Relaxed structures: C2/m TaSb2(001) on Pbam Ti9Se2(010)

5 cells of TaSb2(001) on 4 of Ti9Se2(010), with [130] along [101]; the film is strained by +1.9% and −1.6% in the plane and +0.0% along its normal. The learned potential PET-MAD placed the film on the substrate, for up to three pairs of terminations. DFT then relaxed up to 6 Å on each side of the interface, with the rest of the substrate held and the rest of the film rigid, and the same atoms of each slab alone.

The interface (40 Sb, 16 Se, 20 Ta and 72 Ti atoms), relaxed in r2SCAN+rVV10:
148
Lattice="3.4688 6.7962 0 -10.4065 6.7962 0 0 0 43.2" pbc="T T F"
Se -8.675 6.756 7.519
Se -5.207 6.756 7.519
Se -1.738 6.756 7.519
Se 1.731 6.756 7.519
Ti -0.005 1.939 7.714
Ti -6.943 8.735 7.714
Ti -3.474 8.735 7.714
Ti -0.005 8.735 7.714
Ti -5.203 4.101 8.396
Ti -1.734 4.101 8.396
Ti 1.735 4.101 8.396
Ti -5.203 10.898 8.396
Ti -6.938 6.102 9.331
Ti -3.469 6.102 9.331
Ti 0 6.102 9.331
Ti -6.938 12.898 9.331
Ti -1.734 1.541 9.741
Ti -8.672 8.337 9.741
Ti -5.203 8.337 9.741
Ti -1.734 8.337 9.741
Ti -3.467 3.45 10.401
Ti 0.002 3.45 10.401
Ti -6.936 10.246 10.401
Ti -3.467 10.246 10.401
Ti -5.204 5.303 11.368
Ti -1.735 5.303 11.368
Ti 1.734 5.303 11.368
Ti -5.204 12.099 11.368
Ti 0 0.72 11.736
Ti -6.938 7.516 11.736
Ti -3.469 7.516 11.736
Ti 0 7.516 11.736
Ti -1.734 2.741 12.634
Ti -8.672 9.537 12.634
Ti -5.203 9.537 12.634
Ti -1.734 9.537 12.634
Se -8.672 6.918 13.516
Se -5.203 6.918 13.516
Se -1.734 6.918 13.516
Se 1.734 6.918 13.516
Ti -6.938 4.892 13.708
Ti -3.469 4.892 13.708
Ti 0 4.892 13.708
Ti -6.938 11.688 13.708
Ti 0 1.494 14.96
Ti -6.938 8.29 14.96
Ti -3.469 8.29 14.96
Ti 0 8.29 14.96
Se -5.203 3.52 15.152
Se -1.734 3.52 15.152
Se 1.734 3.52 15.152
Se -5.203 10.316 15.152
Ti -8.672 6.139 16.034
Ti -5.203 6.139 16.034
Ti -1.734 6.139 16.034
Ti 1.734 6.139 16.034
Ti -3.478 4.143 16.925
Ti -0.009 4.114 16.929
Ti -6.929 10.891 16.946
Ti -3.469 10.948 16.924
Ti -1.762 1.855 17.287
Ti -8.702 8.672 17.315
Ti -5.15 8.668 17.321
Ti -1.726 8.693 17.265
Ti -6.949 7.022 18.428
Ti -0.051 0.173 18.479
Ti -3.372 7.025 18.482
Ti -0.031 6.977 18.496
Ti -1.726 5.045 18.736
Ti 1.74 5.036 18.732
Ti -5.224 5.15 18.735
Ti -5.205 11.881 18.791
Ti -0.063 2.732 19.32
Ti -3.509 2.766 19.268
Ti -3.415 9.635 19.308
Ti -6.818 9.595 19.383
Ti -8.682 7.736 20.588
Ti -5.067 7.753 20.576
Se 1.735 3.518 20.944
Se -5.157 3.687 20.944
Ti -0.027 5.38 20.945
Ti 1.6 7.635 20.862
Se -1.842 3.526 21.026
Ti -3.425 5.585 20.958
Ti -1.593 7.78 20.992
Ti -6.925 5.729 21.076
Ti -6.998 12.353 21.147
Se -5.099 10.402 21.17
Ta -6.238 8.647 23.031
Ta -9.421 7.305 23.229
Sb -3.613 7.373 23.22
Ta -2.367 4.677 23.326
Ta 1.046 6.112 23.274
Ta -2.461 10.021 23.31
Sb 0.039 8.746 23.594
Sb 0.066 3.284 23.767
Sb -6.941 5.961 23.802
Sb -6.962 11.421 23.815
Sb -4.439 4.635 25.327
Sb -4.522 9.975 25.254
Sb -0.982 6.04 25.369
Sb 2.491 7.36 25.387
Sb -7.945 8.658 25.356
Ta -5.47 7.329 25.827
Ta -1.938 8.742 25.822
Ta -1.939 3.295 25.868
Ta 1.47 4.643 25.884
Ta -8.921 5.972 25.868
Sb 0.087 3.131 27.838
Sb -6.851 5.85 27.838
Sb -3.382 7.209 27.838
Sb 0.087 8.568 27.838
Sb -6.851 11.287 27.838
Sb -2.499 4.63 28.36
Sb 0.97 5.989 28.36
Sb -9.437 7.348 28.36
Sb -5.968 8.708 28.36
Sb -2.499 10.067 28.36
Ta -3.915 3.133 30.331
Ta -0.446 4.492 30.331
Ta -7.384 7.211 30.331
Ta -3.915 8.57 30.331
Ta -7.384 12.648 30.331
Sb -1.416 1.788 30.893
Sb -4.885 5.866 30.893
Sb -1.416 7.225 30.893
Sb -8.354 9.944 30.893
Sb -4.885 11.303 30.893
Sb -2.42 4.468 32.521
Sb 1.049 5.827 32.521
Sb -9.358 7.187 32.521
Sb -5.889 8.546 32.521
Sb -2.42 9.905 32.521
Ta 0.074 3.111 33.034
Ta -6.864 5.83 33.034
Ta -3.395 7.189 33.034
Ta 0.074 8.548 33.034
Ta -6.864 11.266 33.034
Sb -1.308 1.525 35.043
Sb -4.777 5.603 35.043
Sb -1.308 6.962 35.043
Sb -8.245 9.681 35.043
Sb -4.777 11.04 35.043
Sb -3.812 2.828 35.721
Sb -0.343 4.187 35.721
Sb -7.281 6.906 35.721
Sb -3.812 8.265 35.721
Sb -7.281 12.343 35.721

The strained slab of C2/m TaSb2(001) alone (40 Sb and 20 Ta atoms), relaxed in r2SCAN+rVV10:
60
Lattice="3.4688 6.7962 0 -10.4065 6.7962 0 0 0 25.6" pbc="T T F"
Sb 0.101 3.286 6.611
Sb -6.837 6.004 6.612
Sb -3.368 7.364 6.611
Sb 0.101 8.723 6.611
Sb -6.836 11.441 6.61
Ta -2.371 4.568 6.702
Ta 1.098 5.927 6.702
Ta -9.308 7.286 6.702
Ta -5.84 8.646 6.702
Ta -2.37 10.005 6.702
Sb -0.954 0.636 8.586
Sb -4.423 4.713 8.586
Sb -0.954 6.073 8.586
Sb -7.891 8.791 8.586
Sb -4.423 10.15 8.586
Ta -1.918 3.357 9.043
Ta 1.55 4.716 9.043
Ta -8.856 6.075 9.043
Ta -5.387 7.435 9.043
Ta -1.919 8.794 9.043
Sb 0.145 3.204 11.064
Sb -6.792 5.922 11.064
Sb -3.324 7.282 11.064
Sb 0.145 8.641 11.064
Sb -6.792 11.359 11.064
Sb -2.44 4.703 11.586
Sb 1.028 6.062 11.586
Sb -9.378 7.421 11.586
Sb -5.909 8.78 11.586
Sb -2.44 10.14 11.586
Ta -3.856 3.206 13.557
Ta -0.387 4.565 13.557
Ta -7.325 7.283 13.557
Ta -3.856 8.643 13.557
Ta -7.325 12.72 13.557
Sb -1.358 1.861 14.119
Sb -4.827 5.938 14.119
Sb -1.358 7.298 14.119
Sb -8.295 10.016 14.119
Sb -4.827 11.376 14.119
Sb -2.361 4.541 15.747
Sb 1.108 5.9 15.747
Sb -9.299 7.259 15.747
Sb -5.83 8.619 15.747
Sb -2.361 9.978 15.747
Ta 0.133 3.184 16.26
Ta -6.805 5.902 16.26
Ta -3.336 7.261 16.26
Ta 0.133 8.621 16.26
Ta -6.805 11.339 16.26
Sb -1.249 1.598 18.27
Sb -4.718 5.676 18.27
Sb -1.249 7.035 18.27
Sb -8.187 9.753 18.27
Sb -4.718 11.113 18.27
Sb -3.754 2.901 18.947
Sb -0.285 4.26 18.947
Sb -7.222 6.978 18.947
Sb -3.754 8.338 18.947
Sb -7.222 12.415 18.947

The interface (40 Sb, 16 Se, 20 Ta and 72 Ti atoms), relaxed in r2SCAN+rVV10:
148
Lattice="3.4688 6.7962 0 -10.4065 6.7962 0 0 0 43.2" pbc="T T F"
Se -8.675 6.756 7.007
Se -5.207 6.756 7.007
Se -1.738 6.756 7.007
Se 1.731 6.756 7.007
Ti -0.005 1.939 7.202
Ti -6.943 8.735 7.202
Ti -3.474 8.735 7.202
Ti -0.005 8.735 7.202
Ti -5.203 4.101 7.885
Ti -1.734 4.101 7.885
Ti 1.735 4.101 7.885
Ti -5.203 10.898 7.885
Ti -6.938 6.102 8.819
Ti -3.469 6.102 8.819
Ti 0 6.102 8.819
Ti -6.938 12.898 8.819
Ti -1.734 1.541 9.229
Ti -8.672 8.337 9.229
Ti -5.203 8.337 9.229
Ti -1.734 8.337 9.229
Ti -3.467 3.45 9.889
Ti 0.002 3.45 9.889
Ti -6.936 10.246 9.889
Ti -3.467 10.246 9.889
Ti -5.204 5.303 10.856
Ti -1.735 5.303 10.856
Ti 1.734 5.303 10.856
Ti -5.204 12.099 10.856
Ti 0 0.72 11.224
Ti -6.938 7.516 11.224
Ti -3.469 7.516 11.224
Ti 0 7.516 11.224
Ti -1.734 2.741 12.122
Ti -8.672 9.537 12.122
Ti -5.203 9.537 12.122
Ti -1.734 9.537 12.122
Se -8.672 6.918 13.004
Se -5.203 6.918 13.004
Se -1.734 6.918 13.004
Se 1.734 6.918 13.004
Ti -6.938 4.892 13.197
Ti -3.469 4.892 13.197
Ti 0 4.892 13.197
Ti -6.938 11.688 13.197
Ti 0 1.494 14.448
Ti -6.938 8.29 14.448
Ti -3.469 8.29 14.448
Ti 0 8.29 14.448
Se -5.203 3.52 14.641
Se -1.734 3.52 14.641
Se 1.734 3.52 14.641
Se -5.203 10.316 14.641
Ti -8.672 6.139 15.522
Ti -5.203 6.139 15.522
Ti -1.734 6.139 15.522
Ti 1.734 6.139 15.522
Ti -3.475 4.146 16.446
Ti 0.005 4.136 16.459
Ti -6.943 10.93 16.466
Ti -3.48 10.92 16.468
Ti -1.703 1.875 16.771
Ti -8.677 8.685 16.751
Ti -5.275 8.653 16.786
Ti -1.709 8.65 16.806
Ti -3.539 6.906 17.692
Ti -7.05 6.85 17.847
Ti -10.362 6.871 17.807
Ti 0.093 6.88 17.775
Ti -1.758 5.021 18.386
Ti 1.775 4.934 18.508
Ti -5.212 4.961 18.479
Ti -5.247 11.689 18.553
Ti -3.44 2.707 18.758
Ti -0.028 2.656 18.778
Ti -6.961 9.402 18.814
Ti -3.471 9.483 18.791
Ti -1.733 7.502 19.696
Ti -5.22 7.412 19.86
Ti 1.733 7.445 19.944
Ti -8.81 7.307 20.079
Se -1.766 3.403 20.576
Ti 0.021 5.256 20.641
Se -8.703 9.936 20.564
Se -5.207 9.971 20.646
Se -1.673 10.095 20.643
Ti -6.889 5.187 20.761
Ti -3.413 5.381 20.772
Ti -7.036 11.891 20.833
Sb -1.527 6.977 22.359
Sb -0.904 1.365 22.535
Sb -5.23 6.67 22.546
Sb -8.706 5.768 22.783
Sb 1.347 4.835 23.07
Ta -6.627 5.263 24.545
Ta -3.185 6.497 24.523
Ta 0.338 7.676 24.459
Ta -6.653 10.765 24.535
Ta 0.325 2.558 24.644
Sb -4.151 3.794 24.893
Sb -4.148 9.329 24.929
Sb -7.586 8.043 24.987
Sb -0.751 5.146 25.21
Sb 2.855 6.572 25.223
Sb -1.734 2.454 26.64
Sb -5.159 6.567 26.642
Sb -1.698 7.908 26.587
Sb 1.834 3.876 26.735
Sb -5.101 12.017 26.672
Ta -2.644 10.639 27.149
Ta -2.734 5.198 27.205
Ta 0.787 6.598 27.208
Ta -9.554 7.985 27.201
Ta -6.087 9.325 27.178
Sb -4.067 3.724 29.183
Sb -0.598 5.083 29.183
Sb 2.871 6.442 29.183
Sb -7.536 7.801 29.183
Sb -4.067 9.161 29.183
Sb 0.285 2.504 29.704
Sb -6.653 5.223 29.704
Sb -3.184 6.582 29.704
Sb 0.285 7.941 29.704
Sb -6.653 10.659 29.704
Ta -1.129 1.014 31.687
Ta -4.598 5.092 31.687
Ta -1.129 6.451 31.687
Ta -8.066 9.17 31.687
Ta -4.598 10.529 31.687
Sb -2.097 3.718 32.144
Sb 1.371 5.077 32.144
Sb -9.035 6.437 32.144
Sb -5.566 7.796 32.144
Sb -2.097 9.155 32.144
Sb 0.333 2.408 33.927
Sb -6.604 5.126 33.927
Sb -3.135 6.485 33.927
Sb 0.333 7.845 33.927
Sb -6.604 10.563 33.927
Ta -4.083 3.709 34.22
Ta -0.614 5.068 34.22
Ta 2.855 6.427 34.22
Ta -7.552 7.786 34.22
Ta -4.083 9.146 34.22
Sb -2.474 4.685 36.248
Sb 0.994 6.044 36.248
Sb -9.412 7.403 36.248
Sb -5.943 8.762 36.248
Sb -2.474 10.122 36.248

The strained slab of C2/m TaSb2(001) alone (40 Sb and 20 Ta atoms), relaxed in r2SCAN+rVV10:
60
Lattice="3.4688 6.7962 0 -10.4065 6.7962 0 0 0 26.88" pbc="T T F"
Sb -1.237 1.472 6.664
Sb 1.629 4.206 6.713
Sb -1.417 6.782 6.662
Sb -4.783 10.917 6.656
Sb -5.366 6.942 6.758
Ta 0.398 2.527 8.58
Ta -6.589 5.246 8.581
Ta -3.327 6.518 8.601
Ta 0.251 7.933 8.602
Ta -6.773 10.618 8.566
Sb -4.182 3.811 9.033
Sb -0.702 5.146 9.01
Sb 2.802 6.524 9
Sb -4.167 9.234 9.003
Sb -7.623 7.91 9.068
Sb -1.672 2.483 10.68
Sb -1.762 7.885 10.685
Sb -5.178 11.974 10.658
Sb 1.767 3.84 10.753
Sb -5.196 6.527 10.778
Ta 0.762 6.613 11.108
Ta -2.713 5.186 11.185
Ta -9.619 7.93 11.197
Ta -6.169 9.277 11.175
Ta -2.686 10.645 11.184
Sb -4.104 3.7 13.17
Sb -0.635 5.06 13.17
Sb 2.834 6.419 13.17
Sb -7.572 7.778 13.17
Sb -4.104 9.137 13.17
Sb 0.248 2.481 13.692
Sb -6.689 5.199 13.692
Sb -3.22 6.558 13.692
Sb 0.248 7.918 13.692
Sb -6.689 10.636 13.692
Ta -1.165 0.991 15.674
Ta -4.634 5.069 15.674
Ta -1.165 6.428 15.674
Ta -8.103 9.147 15.674
Ta -4.634 10.506 15.674
Sb -2.134 3.695 16.132
Sb 1.335 5.054 16.132
Sb -9.072 6.413 16.132
Sb -5.603 7.773 16.132
Sb -2.134 9.132 16.132
Sb 0.297 2.384 17.915
Sb -6.641 5.103 17.915
Sb -3.172 6.462 17.915
Sb 0.297 7.821 17.915
Sb -6.641 10.54 17.915
Ta -4.12 3.685 18.207
Ta -0.651 5.045 18.207
Ta 2.818 6.404 18.207
Ta -7.588 7.763 18.207
Ta -4.12 9.122 18.207
Sb -2.511 4.662 20.235
Sb 0.958 6.021 20.235
Sb -9.449 7.38 20.235
Sb -5.98 8.739 20.235
Sb -2.511 10.098 20.235

The interface (40 Sb, 16 Se, 20 Ta and 72 Ti atoms), relaxed in r2SCAN+rVV10:
148
Lattice="3.4688 6.7962 0 -10.4065 6.7962 0 0 0 43.2" pbc="T T F"
Se -8.675 6.756 7.601
Se -5.207 6.756 7.601
Se -1.738 6.756 7.601
Se 1.731 6.756 7.601
Ti -0.005 1.939 7.796
Ti -6.943 8.735 7.796
Ti -3.474 8.735 7.796
Ti -0.005 8.735 7.796
Ti -5.203 4.101 8.479
Ti -1.734 4.101 8.479
Ti 1.735 4.101 8.479
Ti -5.203 10.898 8.479
Ti -6.938 6.102 9.414
Ti -3.469 6.102 9.414
Ti 0 6.102 9.414
Ti -6.938 12.898 9.414
Ti -1.734 1.541 9.823
Ti -8.672 8.337 9.823
Ti -5.203 8.337 9.823
Ti -1.734 8.337 9.823
Ti -3.467 3.45 10.484
Ti 0.002 3.45 10.484
Ti -6.936 10.246 10.484
Ti -3.467 10.246 10.484
Ti -5.204 5.303 11.451
Ti -1.735 5.303 11.451
Ti 1.734 5.303 11.451
Ti -5.204 12.099 11.451
Ti 0 0.72 11.819
Ti -6.938 7.516 11.819
Ti -3.469 7.516 11.819
Ti 0 7.516 11.819
Ti -1.734 2.741 12.717
Ti -8.672 9.537 12.717
Ti -5.203 9.537 12.717
Ti -1.734 9.537 12.717
Se -8.672 6.918 13.598
Se -5.203 6.918 13.598
Se -1.734 6.918 13.598
Se 1.734 6.918 13.598
Ti -6.938 4.892 13.791
Ti -3.469 4.892 13.791
Ti 0 4.892 13.791
Ti -6.938 11.688 13.791
Ti 0 1.494 15.042
Ti -6.938 8.29 15.042
Ti -3.469 8.29 15.042
Ti 0 8.29 15.042
Se -5.203 3.52 15.235
Se -1.734 3.52 15.235
Se 1.734 3.52 15.235
Se -5.203 10.316 15.235
Ti -8.672 6.139 16.117
Ti -5.203 6.139 16.117
Ti -1.734 6.139 16.117
Ti 1.734 6.139 16.117
Ti -3.454 4.14 17.009
Ti -0.002 4.117 17.048
Ti -6.942 10.942 17.035
Ti -3.473 10.957 17.013
Ti -1.729 1.84 17.338
Ti -1.775 8.669 17.335
Ti -8.665 8.624 17.408
Ti -5.172 8.659 17.389
Ti -0.031 6.926 18.371
Ti -3.415 6.966 18.55
Ti -0.078 0.121 18.564
Ti -6.899 7.006 18.595
Ti -5.177 5.116 18.84
Ti -5.203 11.903 18.922
Ti -1.719 4.982 19.029
Ti 1.677 4.981 19.02
Ti -3.536 2.696 19.281
Ti 0.002 2.636 19.377
Ti -6.869 9.592 19.395
Ti -3.453 9.576 19.359
Ti 1.476 7.36 20.649
Ti -1.666 7.458 20.614
Ti -8.61 7.572 20.701
Ti -5.121 7.655 20.77
Se -1.817 3.135 21.025
Se -5.173 3.557 21.012
Se -8.67 10.161 21.12
Se -5.118 10.382 21.138
Ti -6.863 5.522 21.217
Ti -3.401 5.341 21.261
Ti -7.032 12.176 21.38
Ti -0.198 5.049 21.461
Sb -6.633 8.175 23.149
Sb -9.477 7.154 23.424
Sb 1.233 6.03 23.522
Sb -3.924 7.071 23.533
Sb -2.317 4.755 23.687
Sb -2.493 9.495 23.743
Sb 0.104 3.1 24.06
Sb -6.855 5.44 24.116
Sb 0.116 8.549 24.109
Sb -6.817 11.031 24.072
Ta -5.549 7.147 25.942
Ta 1.554 4.527 26.024
Ta -8.912 5.829 25.999
Ta -1.923 3.213 26.066
Ta -1.88 8.519 26.215
Sb -4.45 4.481 26.619
Sb -0.925 5.861 26.613
Sb 2.518 7.235 26.608
Sb -7.927 8.549 26.601
Sb -4.473 9.825 26.554
Sb 0.055 3.161 28.19
Sb -6.931 5.858 28.168
Sb -3.501 7.194 28.158
Sb -6.889 11.307 28.169
Sb 0.077 8.611 28.253
Ta -2.458 4.489 28.742
Ta 1.011 5.848 28.742
Ta -9.395 7.207 28.742
Ta -5.927 8.566 28.742
Ta -2.458 9.925 28.742
Sb -4.511 4.627 30.713
Sb -1.042 5.986 30.713
Sb 2.427 7.345 30.713
Sb -7.98 8.704 30.713
Sb -4.511 10.064 30.713
Sb -1.925 3.128 31.235
Sb 1.543 4.487 31.235
Sb -8.863 5.846 31.235
Sb -5.394 7.206 31.235
Sb -1.925 8.565 31.235
Ta -3.978 3.263 33.224
Ta -0.509 4.623 33.224
Ta 2.96 5.982 33.224
Ta -7.447 7.341 33.224
Ta -3.978 8.7 33.224
Sb 0.443 1.931 33.671
Sb -6.495 4.65 33.671
Sb -3.026 6.009 33.671
Sb 0.443 7.368 33.671
Sb -6.495 10.087 33.671
Sb -1.986 3.284 35.638
Ta -4.474 4.578 35.59
Sb 1.483 4.643 35.638
Ta -1.005 5.937 35.59
Sb -8.924 6.003 35.638
Ta 2.464 7.296 35.59
Sb -5.455 7.362 35.638
Ta -7.942 8.656 35.59
Sb -1.986 8.721 35.638
Ta -4.474 10.015 35.59

The strained slab of C2/m TaSb2(001) alone (40 Sb and 20 Ta atoms), relaxed in r2SCAN+rVV10:
60
Lattice="3.4688 6.7962 0 -10.4065 6.7962 0 0 0 25.6" pbc="T T F"
Sb -2.3 4.165 6.673
Sb 1.172 5.526 6.673
Sb -9.239 6.884 6.674
Sb -5.766 8.243 6.672
Sb -2.299 9.604 6.674
Sb 0.189 2.898 7.443
Sb -6.749 5.616 7.443
Sb -3.279 6.974 7.444
Sb 0.189 8.332 7.444
Sb -6.747 11.05 7.445
Ta -1.904 3.155 9.364
Ta 1.565 4.515 9.364
Ta -8.842 5.874 9.364
Ta -5.373 7.233 9.364
Ta -1.904 8.593 9.364
Sb -4.4 4.496 9.888
Sb -0.931 5.855 9.888
Sb 2.537 7.214 9.889
Sb -7.869 8.573 9.888
Sb -4.4 9.932 9.889
Sb 0.073 3.179 11.507
Sb -6.864 5.898 11.507
Sb -3.396 7.257 11.508
Sb 0.073 8.617 11.508
Sb -6.864 11.335 11.508
Ta -2.424 4.518 12.047
Ta 1.045 5.877 12.047
Ta -9.362 7.236 12.047
Ta -5.893 8.595 12.047
Ta -2.424 9.955 12.047
Sb -4.477 4.656 14.018
Sb -1.008 6.015 14.018
Sb 2.46 7.374 14.018
Sb -7.946 8.734 14.018
Sb -4.477 10.093 14.018
Sb -1.892 3.157 14.54
Sb 1.577 4.516 14.54
Sb -8.829 5.876 14.54
Sb -5.36 7.235 14.54
Sb -1.892 8.594 14.54
Ta -3.944 3.293 16.529
Ta -0.475 4.652 16.529
Ta 2.993 6.011 16.529
Ta -7.413 7.37 16.529
Ta -3.944 8.73 16.529
Sb 0.477 1.961 16.976
Sb -6.461 4.679 16.976
Sb -2.992 6.038 16.976
Sb 0.477 7.397 16.976
Sb -6.461 10.116 16.976
Sb -1.952 3.313 18.943
Ta -4.44 4.607 18.895
Sb 1.517 4.673 18.943
Sb -8.89 6.032 18.943
Ta -0.971 5.966 18.895
Ta 2.498 7.326 18.895
Sb -5.421 7.391 18.943
Ta -7.909 8.685 18.895
Sb -1.952 8.75 18.943
Ta -4.44 10.044 18.895
